Relaxed point defects in Bi4GeSe7 (P-3m1)

Each is one defect in a periodic cell, named by the atoms that it adds and removes. Nearby atoms may have rearranged, and its site needn't be the most stable one. Unless it was free, the lattice is the bulk crystal's, which may come from another functional.

Cd in place of one Bi atom (Bi63CdGe16Se112, charge -1), relaxed in r2SCAN+rVV10:
192
Lattice="16.454 0 0 8.227 14.2496 0 0 0 22.8265" pbc="T T T"
Ge 4.077 0.023 0.03
Ge 8.227 0.003 0.019
Ge 12.378 0.022 0.028
Ge 16.464 0.027 0.039
Ge 6.165 3.554 0.011
Ge 10.29 3.554 0.01
Ge 14.425 3.551 0.041
Ge 18.489 3.556 0.033
Ge 8.228 7.126 0.005
Ge 12.353 7.126 0.01
Ge 16.456 7.083 0.029
Ge 20.559 7.126 0.013
Ge 10.292 10.696 0.011
Ge 14.401 10.688 0.016
Ge 18.514 10.686 0.019
Ge 22.623 10.699 0.011
Se 6.169 1.179 1.547
Se 10.278 1.18 1.546
Se 4.113 4.747 1.548
Se 8.224 4.745 1.546
Se 12.338 4.747 1.548
Se 6.168 8.31 1.546
Se 10.283 8.309 1.546
Se 14.401 8.314 1.543
Se 18.507 8.313 1.547
Se 8.227 11.87 1.548
Se 12.347 11.872 1.544
Se 20.561 11.871 1.546
Se 2.006 1.215 1.58
Se 14.449 1.217 1.588
Se 16.456 4.685 1.58
Se 16.454 11.872 1.556
Bi 4.068 2.388 3.533
Bi 8.228 2.375 3.511
Bi 12.385 2.386 3.53
Bi 6.165 5.933 3.522
Bi 10.291 5.93 3.521
Bi 14.409 5.889 3.532
Bi 18.503 5.886 3.535
Bi 8.231 9.505 3.522
Bi 12.344 9.498 3.512
Bi 16.456 9.484 3.513
Bi 20.57 9.496 3.511
Bi 10.253 13.092 3.53
Bi 14.389 13.066 3.514
Bi 18.525 13.066 3.513
Bi 22.663 13.088 3.533
Cd 16.446 2.368 3.602
Se 16.457 0.019 5.031
Se 14.42 3.549 5.031
Se 18.476 3.54 5.03
Se 4.101 0.003 5.088
Se 12.35 0.003 5.088
Se 6.162 3.558 5.08
Se 10.282 3.558 5.081
Se 8.224 7.12 5.083
Se 12.342 7.117 5.08
Se 16.452 7.107 5.089
Se 20.56 7.117 5.081
Se 6.169 10.684 5.081
Se 10.283 10.686 5.079
Se 14.394 10.682 5.081
Se 18.509 10.682 5.079
Se 16.451 14.248 5.079
Se 2.058 1.188 7.89
Se 6.174 1.189 7.895
Se 10.286 1.189 7.896
Se 14.402 1.189 7.889
Se 4.114 4.749 7.891
Se 8.229 4.749 7.896
Se 16.456 4.75 7.89
Se 12.343 4.75 7.893
Se 6.171 8.313 7.896
Se 10.287 8.313 7.898
Se 14.399 8.314 7.896
Se 18.514 8.314 7.896
Se 8.23 11.875 7.894
Se 12.344 11.875 7.896
Se 16.457 11.875 7.898
Se 20.57 11.874 7.896
Bi 4.113 2.378 9.464
Bi 8.229 2.378 9.471
Bi 12.345 2.378 9.465
Bi 16.456 2.378 9.462
Bi 6.169 5.938 9.467
Bi 10.286 5.938 9.469
Bi 14.399 5.938 9.465
Bi 18.512 5.937 9.464
Bi 8.228 9.503 9.469
Bi 12.341 9.502 9.472
Bi 16.456 9.501 9.471
Bi 20.57 9.502 9.471
Bi 10.284 13.066 9.465
Bi 14.398 13.066 9.471
Bi 18.514 13.066 9.471
Bi 22.628 13.066 9.465
Se 0 0 11.411
Se 4.113 0 11.413
Se 8.227 0 11.413
Se 12.341 0 11.413
Se 2.057 3.562 11.411
Se 6.17 3.562 11.413
Se 10.284 3.562 11.414
Se 14.398 3.562 11.411
Se 4.113 7.125 11.413
Se 8.226 7.124 11.415
Se 12.341 7.125 11.414
Se 16.454 7.124 11.412
Se 6.17 10.688 11.414
Se 10.284 10.688 11.414
Se 14.398 10.688 11.414
Se 18.51 10.688 11.413
Bi 2.056 1.185 13.355
Bi 6.169 1.185 13.356
Bi 10.282 1.185 13.357
Bi 14.395 1.185 13.355
Bi 4.113 4.748 13.355
Bi 8.226 4.748 13.356
Bi 12.339 4.748 13.355
Bi 16.453 4.748 13.354
Bi 6.169 8.31 13.355
Bi 10.282 8.31 13.355
Bi 14.396 8.31 13.357
Bi 18.51 8.31 13.356
Bi 8.226 11.872 13.356
Bi 12.34 11.873 13.357
Bi 16.453 11.872 13.358
Bi 20.566 11.872 13.357
Se 4.111 2.375 14.929
Se 8.225 2.373 14.929
Se 12.339 2.374 14.929
Se 16.452 2.375 14.928
Se 6.167 5.937 14.93
Se 10.282 5.937 14.929
Se 14.396 5.937 14.93
Se 18.509 5.937 14.929
Se 8.224 9.5 14.929
Se 12.339 9.5 14.93
Se 16.453 9.5 14.931
Se 20.564 9.5 14.93
Se 10.282 13.062 14.93
Se 14.396 13.062 14.931
Se 18.508 13.062 14.932
Se 22.622 13.062 14.93
Se 0.005 0.005 17.746
Se 4.122 0.005 17.742
Se 12.344 0.006 17.744
Se 2.062 3.569 17.744
Se 6.174 3.566 17.748
Se 10.292 3.571 17.747
Se 14.403 3.57 17.746
Se 4.117 7.132 17.748
Se 8.233 7.132 17.743
Se 12.348 7.131 17.747
Se 16.462 7.134 17.743
Se 6.179 10.694 17.746
Se 10.289 10.694 17.747
Se 8.233 0.005 17.754
Se 14.407 10.696 17.754
Se 18.515 10.695 17.755
Bi 2.062 1.19 19.317
Bi 6.169 1.185 19.327
Bi 10.284 1.188 19.326
Bi 14.394 1.19 19.319
Bi 4.112 4.753 19.318
Bi 8.227 4.754 19.314
Bi 12.344 4.754 19.32
Bi 16.455 4.758 19.317
Bi 6.17 8.316 19.315
Bi 10.286 8.317 19.315
Bi 14.405 8.32 19.323
Bi 18.507 8.321 19.326
Bi 8.227 11.88 19.32
Bi 12.347 11.881 19.322
Bi 16.457 11.883 19.346
Bi 20.566 11.882 19.326
Se 4.115 2.381 21.278
Se 8.231 2.384 21.278
Se 12.352 2.381 21.281
Se 16.46 2.381 21.269
Se 6.173 5.942 21.281
Se 10.29 5.942 21.281
Se 14.405 5.937 21.281
Se 18.514 5.937 21.281
Se 8.233 9.506 21.281
Se 12.344 9.504 21.278
Se 16.458 9.498 21.283
Se 20.577 9.504 21.279
Se 10.283 13.073 21.283
Se 14.395 13.069 21.282
Se 18.523 13.07 21.281
Se 22.634 13.074 21.282

Br in place of one Se atom (Bi64BrGe16Se111, charge +1), relaxed in r2SCAN+rVV10:
192
Lattice="16.454 0 0 8.227 14.2496 0 0 0 22.8265" pbc="T T T"
Ge 8.225 7.126 0.014
Ge 14.402 10.692 0.008
Ge 18.499 10.693 0.006
Ge 16.452 14.241 0.007
Ge 2.218 3.642 0.118
Ge 14.246 3.663 0.119
Ge 8.219 14.071 0.113
Se 18.506 8.31 1.549
Se 2.057 1.186 1.556
Se 6.168 1.188 1.553
Se 10.276 1.187 1.551
Se 14.387 1.181 1.557
Se 4.114 4.749 1.555
Se 8.221 4.747 1.552
Se 12.331 4.749 1.555
Se 16.443 4.751 1.556
Se 6.164 8.31 1.552
Se 10.277 8.31 1.554
Se 14.388 8.311 1.552
Se 8.22 11.87 1.554
Se 12.333 11.87 1.551
Se 16.448 11.872 1.554
Se 20.561 11.868 1.551
Bi 4.11 2.357 3.543
Bi 8.226 2.37 3.514
Bi 12.339 2.358 3.543
Bi 16.45 2.372 3.515
Bi 14.411 5.94 3.542
Bi 18.495 5.941 3.542
Bi 12.342 9.5 3.514
Bi 16.452 9.504 3.518
Bi 20.561 9.5 3.512
Bi 10.295 13.069 3.543
Bi 14.401 13.057 3.519
Bi 18.503 13.056 3.518
Bi 22.609 13.068 3.542
Bi 6.185 5.943 3.555
Bi 10.267 5.945 3.555
Bi 8.224 9.481 3.553
Se 6.17 3.56 5.094
Se 10.273 3.56 5.095
Se 14.395 3.553 5.092
Se 18.499 3.553 5.091
Se 4.112 7.119 5.091
Se 8.221 7.12 5.121
Se 12.328 7.121 5.093
Se 16.449 7.125 5.105
Se 6.162 10.673 5.094
Se 10.276 10.676 5.092
Se 14.393 10.682 5.086
Se 18.502 10.682 5.085
Se 12.34 14.24 5.105
Se 16.448 14.242 5.085
Se 20.555 14.24 5.104
Se 24.674 14.248 5.091
Se 2.06 1.192 7.9
Se 6.174 1.193 7.899
Se 10.285 1.193 7.9
Se 14.398 1.192 7.9
Se 4.117 4.755 7.9
Se 8.23 4.756 7.903
Se 12.342 4.755 7.9
Se 16.456 4.756 7.9
Se 6.174 8.316 7.902
Se 10.285 8.317 7.903
Se 14.398 8.318 7.9
Se 18.514 8.318 7.899
Se 8.229 11.878 7.9
Se 12.343 11.878 7.899
Se 16.456 11.88 7.898
Se 20.569 11.878 7.9
Bi 4.116 2.379 9.471
Bi 8.229 2.379 9.473
Bi 12.341 2.379 9.472
Bi 16.455 2.378 9.47
Bi 6.172 5.94 9.475
Bi 10.287 5.94 9.475
Bi 14.398 5.941 9.472
Bi 18.514 5.941 9.471
Bi 8.229 9.504 9.475
Bi 12.342 9.503 9.473
Bi 16.456 9.504 9.47
Bi 20.57 9.503 9.473
Bi 10.285 13.064 9.471
Bi 14.4 13.065 9.47
Bi 18.512 13.065 9.47
Bi 22.626 13.065 9.472
Se -0.001 0 11.411
Se 4.113 0 11.412
Se 8.226 0.001 11.412
Se 12.339 0 11.412
Se 2.056 3.562 11.411
Se 6.17 3.562 11.413
Se 10.283 3.562 11.413
Se 14.397 3.562 11.411
Se 4.113 7.126 11.413
Se 8.227 7.125 11.415
Se 12.34 7.126 11.414
Se 16.454 7.126 11.412
Se 6.169 10.687 11.414
Se 10.284 10.687 11.413
Se 14.397 10.687 11.412
Se 18.511 10.687 11.412
Bi 2.053 1.185 13.352
Bi 6.169 1.185 13.354
Bi 10.28 1.185 13.354
Bi 14.395 1.185 13.352
Bi 4.111 4.747 13.353
Bi 8.225 4.745 13.357
Bi 12.338 4.746 13.353
Bi 16.451 4.746 13.352
Bi 6.166 8.31 13.358
Bi 10.283 8.31 13.357
Bi 14.394 8.31 13.355
Bi 18.509 8.31 13.354
Bi 8.224 11.872 13.354
Bi 12.338 11.87 13.354
Bi 16.451 11.872 13.354
Bi 20.565 11.87 13.355
Se 4.11 2.369 14.925
Se 8.224 2.369 14.929
Se 12.337 2.369 14.925
Se 16.451 2.37 14.925
Se 6.166 5.932 14.927
Se 10.282 5.932 14.927
Se 14.395 5.933 14.925
Se 18.507 5.933 14.925
Se 8.224 9.496 14.927
Se 12.338 9.495 14.929
Se 16.452 9.495 14.928
Se 20.564 9.495 14.929
Se 10.281 13.058 14.925
Se 14.393 13.058 14.928
Se 18.508 13.059 14.929
Se 22.621 13.058 14.925
Se 0.002 0 17.726
Se 8.226 0.006 17.733
Se 2.068 3.575 17.726
Se 6.176 3.57 17.74
Se 10.281 3.57 17.74
Se 14.391 3.573 17.726
Se 4.118 7.134 17.741
Se 8.229 7.133 17.719
Se 12.339 7.134 17.74
Se 16.456 7.151 17.711
Se 6.171 10.691 17.74
Se 10.287 10.692 17.74
Se 14.399 10.694 17.735
Se 18.512 10.696 17.735
Se 12.36 14.246 17.709
Se 20.55 14.246 17.708
Bi 2.118 1.156 19.226
Bi 14.332 1.156 19.227
Bi 16.454 4.825 19.228
Bi 6.183 1.196 19.308
Bi 10.267 1.197 19.309
Bi 4.114 4.755 19.312
Bi 8.224 4.766 19.296
Bi 12.335 4.754 19.31
Bi 6.179 8.31 19.297
Bi 10.271 8.31 19.297
Bi 14.383 8.325 19.306
Bi 18.521 8.323 19.31
Bi 8.225 11.877 19.31
Bi 12.339 11.866 19.308
Bi 16.451 11.879 19.307
Bi 20.562 11.863 19.307
Br 16.454 2.377 21.219
Se 4.125 2.377 21.272
Se 8.228 2.374 21.267
Se 12.328 2.374 21.27
Se 6.171 5.941 21.279
Se 10.285 5.941 21.279
Se 14.392 5.95 21.273
Se 18.514 5.953 21.269
Se 8.228 9.504 21.279
Se 12.345 9.505 21.268
Se 16.454 9.505 21.274
Se 20.564 9.505 21.267
Se 10.292 13.057 21.274
Se 14.399 13.065 21.275
Se 18.51 13.065 21.274
Se 22.619 13.058 21.274
Ge 4.113 -0.001 22.822
Ge 12.336 0.002 22.821
Ge 6.193 3.555 22.817
Ge 10.262 3.553 22.814
Ge 16.45 7.127 22.819
Ge 20.567 7.149 22.814
Ge 12.334 7.15 22.816
Ge 10.3 10.674 22.814
Ge 22.603 10.674 22.816

Br in place of one Se atom (Bi28BrGe7Se48, charge +1), relaxed in HSE06:
84
Lattice="8.227 7.1248 0 10.2838 -3.5624 0 2.0568 3.5624 -22.8265" pbc="T T T"
Ge 14.383 3.403 -22.702
Ge 12.198 7.218 -22.694
Ge 16.603 7.195 -22.699
Se 10.259 1.169 -21.285
Se 8.216 4.726 -21.283
Se 12.33 4.734 -21.277
Se 16.45 4.742 -21.274
Se 4.108 4.755 -21.286
Se 10.297 8.295 -21.282
Se 14.384 8.302 -21.271
Bi 4.125 2.342 -19.267
Bi 8.213 2.37 -19.314
Bi 12.358 2.376 -19.264
Bi 6.193 5.933 -19.311
Bi 10.291 5.906 -19.308
Bi 14.404 5.922 -19.343
Bi 18.488 5.926 -19.271
Se 12.338 -0.029 -17.753
Se 6.173 3.538 -17.761
Se 10.28 3.538 -17.761
Se 14.399 3.534 -17.766
Se 8.227 7.095 -17.761
Se 12.344 7.086 -17.769
Se 16.446 7.085 -17.769
Se 6.169 1.207 -14.883
Se 10.28 1.208 -14.883
Se 14.395 1.208 -14.883
Se 8.226 4.771 -14.881
Se 12.34 4.77 -14.883
Se 16.452 4.768 -14.883
Se 10.282 8.333 -14.883
Bi 4.11 2.381 -13.333
Bi 8.223 2.381 -13.331
Bi 12.336 2.38 -13.332
Bi 6.165 5.942 -13.331
Bi 10.281 5.943 -13.332
Bi 14.394 5.942 -13.332
Bi 18.506 5.944 -13.333
Se 8.226 0 -11.414
Se 12.338 0 -11.414
Se 6.168 3.562 -11.414
Se 10.282 3.562 -11.414
Se 14.394 3.562 -11.416
Se 8.225 7.125 -11.415
Se 12.341 7.125 -11.415
Bi 2.059 1.18 -9.499
Bi 6.172 1.181 -9.499
Bi 10.286 1.181 -9.497
Bi 14.4 1.183 -9.499
Bi 8.227 4.744 -9.499
Bi 12.341 4.744 -9.498
Bi 16.455 4.744 -9.499
Se 10.282 -1.21 -7.949
Se 4.113 2.354 -7.949
Se 8.224 2.354 -7.949
Se 12.34 2.355 -7.948
Se 6.17 5.918 -7.947
Se 10.281 5.917 -7.949
Se 14.395 5.917 -7.949
Se 4.103 0.038 -5.076
Se 8.22 0.024 -5.078
Se 12.332 0.02 -5.092
Se 6.176 3.589 -5.081
Se 10.273 3.597 -5.088
Se 14.398 3.599 -5.086
Se 8.222 7.162 -5.058
Bi 10.224 1.176 -3.598
Bi 14.45 1.169 -3.598
Bi 12.337 4.83 -3.592
Bi 2.028 1.214 -3.506
Bi 6.163 1.201 -3.471
Bi 16.442 4.745 -3.502
Bi 8.248 4.78 -3.504
Se 6.167 -1.155 -1.558
Se 8.2 2.379 -1.555
Br 12.339 2.383 -1.609
Se 16.467 2.386 -1.555
Se 10.261 5.962 -1.558
Se 10.279 -1.187 -1.548
Se 4.136 2.377 -1.547
Ge 0.01 0.009 -0.07
Ge 4.152 -0.001 -0.015
Ge 8.222 0.034 -0.018
Ge 6.147 3.544 -0.034

Br in place of one Se atom (Bi28BrGe7Se48, atomic moments summing to 0.6 μB), relaxed in HSE06:
84
Lattice="8.227 7.1248 0 10.2838 -3.5624 0 2.0568 3.5624 -22.8265" pbc="T T T"
Ge 14.385 3.401 -22.697
Ge 12.204 7.223 -22.693
Ge 16.592 7.2 -22.694
Se 10.27 1.169 -21.291
Se 8.221 4.725 -21.295
Se 12.336 4.733 -21.284
Se 16.458 4.739 -21.282
Se 4.105 4.751 -21.289
Se 10.293 8.291 -21.29
Se 14.39 8.303 -21.278
Bi 14.401 5.916 -19.367
Bi 4.123 2.338 -19.292
Bi 8.213 2.362 -19.343
Bi 12.352 2.372 -19.291
Bi 6.191 5.925 -19.338
Bi 10.285 5.901 -19.338
Bi 18.492 5.922 -19.303
Se 12.346 -0.026 -17.785
Se 6.177 3.537 -17.793
Se 10.282 3.538 -17.792
Se 14.406 3.533 -17.8
Se 8.23 7.094 -17.794
Se 12.349 7.086 -17.803
Se 16.456 7.085 -17.804
Se 6.169 1.207 -14.887
Se 10.28 1.208 -14.887
Se 14.395 1.208 -14.887
Se 8.225 4.771 -14.885
Se 12.339 4.77 -14.887
Se 16.452 4.769 -14.887
Se 10.282 8.333 -14.887
Bi 4.109 2.38 -13.338
Bi 8.222 2.38 -13.337
Bi 12.336 2.38 -13.337
Bi 6.164 5.942 -13.337
Bi 10.28 5.942 -13.338
Bi 14.393 5.941 -13.338
Bi 18.505 5.944 -13.339
Se 8.226 -0.001 -11.415
Se 12.339 0 -11.415
Se 6.168 3.562 -11.414
Se 10.282 3.562 -11.415
Se 14.394 3.563 -11.416
Se 8.225 7.124 -11.415
Se 12.339 7.124 -11.416
Bi 2.059 1.181 -9.494
Bi 6.172 1.181 -9.495
Bi 10.285 1.181 -9.494
Bi 14.401 1.183 -9.494
Bi 8.228 4.744 -9.495
Bi 12.34 4.744 -9.494
Bi 16.455 4.744 -9.495
Se 10.281 -1.21 -7.947
Se 4.113 2.355 -7.948
Se 8.224 2.353 -7.947
Se 12.339 2.354 -7.946
Se 6.17 5.917 -7.945
Se 10.281 5.917 -7.946
Se 14.394 5.917 -7.947
Se 12.325 0.017 -5.057
Se 6.177 3.584 -5.05
Se 10.265 3.597 -5.052
Se 4.105 0.046 -5.043
Se 8.203 0.021 -5.05
Se 14.396 3.596 -5.047
Se 8.214 7.162 -5.018
Bi 10.218 1.177 -3.581
Bi 14.455 1.168 -3.577
Bi 12.337 4.841 -3.569
Bi 2.032 1.221 -3.476
Bi 16.443 4.749 -3.469
Bi 8.245 4.783 -3.474
Bi 6.17 1.208 -3.44
Br 12.34 2.384 -1.602
Se 10.264 5.963 -1.55
Se 6.162 -1.153 -1.545
Se 10.279 -1.186 -1.539
Se 4.128 2.38 -1.537
Se 8.214 2.385 -1.545
Se 16.455 2.389 -1.545
Ge 8.235 7.134 -0.076
Ge 4.146 0.001 -0.02
Ge 8.223 0.035 -0.019
Ge 6.149 3.545 -0.027

One interstitial H atom (Bi28Ge7HSe49, charge +1), loosely relaxed in r2SCAN+rVV10:
85
Lattice="8.227 7.1248 0 10.2838 -3.5624 0 2.0568 3.5624 -22.8265" pbc="T T T"
Ge 12.337 0.012 -22.801
Ge 6.188 3.565 -22.814
Ge 8.206 7.121 -22.814
Ge 12.339 7.063 -22.795
Se 10.282 1.169 -21.276
Se 4.103 4.725 -21.275
Se 8.223 4.731 -21.276
Se 12.337 4.742 -21.282
Se 16.456 4.717 -21.276
Se 10.286 8.295 -21.286
Se 14.385 8.296 -21.285
Bi 8.226 2.349 -19.305
Bi 12.344 2.346 -19.3
Bi 4.119 2.352 -19.312
Bi 6.179 5.913 -19.302
Bi 10.288 5.917 -19.305
Bi 14.405 5.917 -19.3
Bi 18.517 5.912 -19.311
Se 12.34 -0.037 -17.736
Se 6.172 3.518 -17.734
Se 10.283 3.529 -17.741
Se 14.397 3.529 -17.737
Se 8.227 7.089 -17.734
Se 12.343 7.085 -17.736
Se 16.461 7.085 -17.735
Se 6.173 1.205 -14.965
Se 10.284 1.213 -14.962
Se 14.402 1.203 -14.968
Se 8.224 4.769 -14.96
Se 12.34 4.768 -14.969
Se 16.455 4.766 -14.967
Se 10.288 8.329 -14.964
Bi 4.114 2.411 -13.429
Bi 8.233 2.38 -13.394
Bi 12.33 2.386 -13.382
Bi 10.269 5.934 -13.4
Bi 14.402 5.932 -13.419
Bi 18.517 5.946 -13.386
Bi 6.174 5.957 -13.378
Se 8.232 -0.002 -11.432
Se 12.344 0.001 -11.449
Se 6.166 3.565 -11.433
Se 10.292 3.554 -11.439
Se 14.389 3.559 -11.436
Se 8.229 7.129 -11.444
Se 12.34 7.086 -11.38
Bi 12.342 4.886 -9.578
Bi 10.249 1.144 -9.506
Bi 14.442 1.144 -9.504
Bi 2.032 1.219 -9.476
Bi 6.202 1.207 -9.472
Bi 16.439 4.731 -9.501
Bi 8.246 4.756 -9.495
Se 10.252 -1.212 -7.902
Se 12.342 2.272 -7.863
Se 4.122 2.352 -7.906
Se 8.243 2.363 -7.905
Se 6.18 5.906 -7.918
Se 10.293 5.948 -7.93
Se 14.386 5.934 -7.93
H 12.348 1.252 -6.621
Se 4.105 -0.003 -5.093
Se 8.213 0.024 -5.104
Se 12.336 0.074 -5.142
Se 6.165 3.577 -5.108
Se 10.273 3.588 -5.104
Se 14.413 3.587 -5.112
Se 8.232 7.123 -5.092
Bi 2.05 1.097 -3.471
Bi 6.154 1.184 -3.525
Bi 10.25 1.211 -3.523
Bi 14.415 1.21 -3.523
Bi 8.202 4.735 -3.518
Bi 12.347 4.731 -3.529
Bi 16.461 4.757 -3.52
Se 6.173 -1.19 -1.554
Se 10.29 -1.18 -1.561
Se 4.11 2.382 -1.561
Se 8.236 2.367 -1.562
Se 12.34 2.368 -1.554
Se 16.442 2.378 -1.565
Se 10.288 5.98 -1.598
Ge 8.224 -0.02 -0.009
Ge 12.349 -0.015 -0.018
Ge 14.391 3.554 -0.007

One interstitial H atom (Bi28Ge7HSe49, charge -1), loosely relaxed in r2SCAN+rVV10:
85
Lattice="8.227 7.1248 0 10.2838 -3.5624 0 2.0568 3.5624 -22.8265" pbc="T T T"
Se 10.288 1.173 -21.332
Se 4.133 4.72 -21.32
Se 8.229 4.746 -21.318
Se 12.348 4.734 -21.322
Se 16.442 4.722 -21.319
Se 10.289 8.29 -21.318
Se 14.394 8.301 -21.322
Bi 12.356 2.347 -19.363
Bi 8.247 2.36 -19.361
Bi 18.514 5.921 -19.366
Bi 4.117 2.346 -19.335
Bi 6.184 5.918 -19.342
Bi 10.31 5.915 -19.335
Bi 14.406 5.932 -19.343
Se 12.314 -0.055 -17.788
Se 6.179 3.504 -17.776
Se 10.328 3.5 -17.786
Se 14.382 3.544 -17.781
Se 8.258 7.104 -17.781
Se 16.466 7.128 -17.788
Se 12.348 7.085 -17.74
H 6.152 5.931 -16.121
Se 14.042 1.028 -14.961
Se 8.566 4.571 -14.98
Se 16.447 5.15 -14.956
Se 10.292 1.195 -14.788
Se 6.127 1.252 -14.829
Se 12.381 4.778 -14.818
Se 10.251 8.279 -14.826
Bi 6.17 5.947 -14.296
Bi 4.077 2.389 -13.228
Bi 8.219 2.383 -13.235
Bi 12.334 2.384 -13.204
Bi 10.28 5.923 -13.219
Bi 18.507 5.938 -13.219
Bi 14.387 5.969 -13.222
Se 6.147 3.606 -11.352
Se 8.244 0.01 -11.297
Se 12.325 0.018 -11.287
Se 10.254 3.547 -11.295
Se 14.432 3.566 -11.337
Se 8.205 7.101 -11.331
Se 12.329 7.132 -11.301
Bi 1.991 1.132 -9.417
Bi 14.417 1.179 -9.419
Bi 6.149 1.263 -9.437
Bi 12.407 4.718 -9.428
Bi 16.436 4.74 -9.424
Bi 8.213 4.764 -9.418
Bi 10.281 1.186 -9.337
Se 14.395 5.926 -7.851
Se 10.266 -1.218 -7.811
Se 4.106 2.367 -7.844
Se 8.208 2.374 -7.814
Se 12.358 2.359 -7.816
Se 6.16 5.927 -7.826
Se 10.27 5.902 -7.844
Se 4.118 0.026 -5.13
Se 8.23 0.027 -5.124
Se 12.345 0.025 -5.127
Se 6.173 3.59 -5.122
Se 10.288 3.588 -5.126
Se 14.4 3.589 -5.124
Se 8.231 7.151 -5.121
Bi 2.058 1.193 -3.563
Bi 6.17 1.197 -3.562
Bi 10.285 1.195 -3.561
Bi 14.394 1.196 -3.557
Bi 8.227 4.758 -3.557
Bi 12.343 4.76 -3.564
Bi 16.455 4.758 -3.555
Se 6.18 -1.186 -1.59
Se 10.289 -1.18 -1.591
Se 4.124 2.384 -1.593
Se 8.233 2.383 -1.592
Se 12.348 2.379 -1.588
Se 16.462 2.383 -1.588
Se 10.292 5.947 -1.589
Ge 8.237 -0.016 -0.051
Ge 14.4 3.569 -0.054
Ge 8.237 7.109 -0.053
Ge 4.109 -0.002 -0.033
Ge 12.353 0.001 -0.046
Ge 6.179 3.545 -0.044
Ge 10.286 3.554 -0.044

One interstitial H atom (Bi28Ge7HSe49, atomic moments summing to 0.7 μB), loosely relaxed in r2SCAN+rVV10:
85
Lattice="8.227 7.1248 0 10.2838 -3.5624 0 2.0568 3.5624 -22.8265" pbc="T T T"
Ge 10.279 3.549 -22.816
Ge 6.176 3.553 -22.801
Ge 14.444 3.573 -22.787
Ge 12.35 7.114 -22.816
Ge 10.274 10.673 -22.815
Se 10.276 1.161 -21.269
Se 4.116 4.729 -21.267
Se 8.22 4.725 -21.267
Se 12.348 4.723 -21.268
Se 16.43 4.713 -21.273
Se 10.28 8.287 -21.268
Se 14.391 8.292 -21.267
Bi 4.125 2.348 -19.299
Bi 8.239 2.349 -19.294
Bi 12.346 2.353 -19.301
Bi 6.175 5.909 -19.296
Bi 10.298 5.915 -19.295
Bi 14.404 5.909 -19.294
Bi 18.522 5.91 -19.294
Se 12.336 -0.045 -17.726
Se 6.173 3.518 -17.723
Se 10.288 3.523 -17.72
Se 14.394 3.519 -17.721
Se 8.235 7.081 -17.725
Se 12.345 7.085 -17.719
Se 16.46 7.081 -17.726
Se 6.162 1.193 -14.971
Se 10.271 1.178 -14.964
Se 8.201 4.749 -14.955
Se 12.31 4.744 -14.954
Se 16.457 4.747 -14.97
Se 14.397 1.185 -14.947
Se 10.283 8.311 -14.949
Bi 4.102 2.358 -13.379
Bi 8.224 2.36 -13.41
Bi 12.334 2.374 -13.377
Bi 6.165 5.932 -13.375
Bi 10.288 5.909 -13.373
Bi 14.427 5.943 -13.384
Bi 18.505 5.923 -13.392
Se 8.203 -0.028 -11.442
Se 12.345 -0.017 -11.449
Se 10.289 3.539 -11.438
Se 14.373 3.548 -11.44
Se 6.172 3.558 -11.418
Se 8.221 7.105 -11.423
Se 12.327 7.092 -11.426
Bi 10.192 1.11 -9.538
Bi 2.048 1.18 -9.497
Bi 6.162 1.161 -9.482
Bi 14.429 1.158 -9.502
Bi 8.262 4.721 -9.502
Bi 16.453 4.718 -9.487
Bi 12.345 4.756 -9.494
Se 10.265 -1.232 -7.91
Se 4.113 2.345 -7.912
Se 8.223 2.327 -7.918
Se 6.193 5.883 -7.92
Se 10.289 5.921 -7.909
Se 14.394 5.911 -7.899
Se 12.436 2.397 -7.791
H 13.364 2.943 -6.666
Se 4.106 0.018 -5.091
Se 8.232 0.023 -5.087
Se 12.333 0.013 -5.092
Se 6.163 3.576 -5.093
Se 10.273 3.584 -5.092
Se 14.395 3.584 -5.087
Se 8.231 7.151 -5.082
Bi 2.06 1.187 -3.507
Bi 6.17 1.188 -3.518
Bi 10.282 1.194 -3.517
Bi 14.39 1.177 -3.51
Bi 8.212 4.758 -3.514
Bi 12.319 4.759 -3.508
Bi 16.516 4.792 -3.463
Se 10.264 -1.197 -1.556
Se 6.172 -1.188 -1.539
Se 4.125 2.383 -1.549
Se 8.223 2.377 -1.545
Se 12.345 2.379 -1.544
Se 16.456 2.379 -1.543
Se 10.281 5.93 -1.548
Ge 6.193 3.544 0.002
Ge 14.4 3.565 -0.006
